Relaxed surfaces of MgPd3 (Pm-3m)

Miller indices refer to the conventional cell with roughly a = 3.9 Å. A slab's termination, or an adsorbate's site, needn't be the most stable one. Unless it was free, the lattice is the bulk crystal's, which may come from another functional.

A (111) slab with O added as an adsorbate (Mg4OPd12), relaxed in RPBE with the first 8 atoms held:
17
Lattice="5.6711 0 0 2.8355 4.9113 0 0 0 21.2656" pbc="T T F"
Pd 1.422 0.821 5.933
Pd 4.249 0.821 5.933
Pd 2.836 3.269 5.933
Mg 5.671 3.274 5.981
Mg 2.836 1.637 8.199
Pd 5.671 1.639 8.239
Pd 4.255 4.092 8.239
Pd 7.087 4.092 8.239
Mg 5.671 0.01 10.541
Pd 1.421 2.454 10.515
Pd 4.251 2.454 10.515
Pd 5.671 4.888 10.566
Pd 1.476 0.877 12.834
Pd 4.195 0.877 12.834
Pd 2.836 3.36 12.771
Mg 5.671 3.398 12.916
O 5.671 1.7 13.947

A (111) slab with O added as an adsorbate (Mg4OPd12), relaxed in RPBE with the first 8 atoms held:
17
Lattice="5.6711 0 0 2.8355 4.9113 0 0 0 21.2656" pbc="T T F"
Pd 1.422 0.821 5.933
Pd 4.249 0.821 5.933
Pd 2.836 3.269 5.933
Mg 5.671 3.274 5.981
Mg 2.836 1.637 8.199
Pd 5.671 1.639 8.239
Pd 4.255 4.092 8.239
Pd 7.087 4.092 8.239
Pd 2.836 0.003 10.506
Pd 4.271 2.443 10.535
Pd 7.071 2.443 10.535
Mg 2.836 4.899 10.54
Pd 1.376 0.85 12.849
Pd 4.295 0.85 12.849
Pd 2.836 3.323 12.77
Mg 5.671 3.213 12.9
O 5.671 4.882 13.959
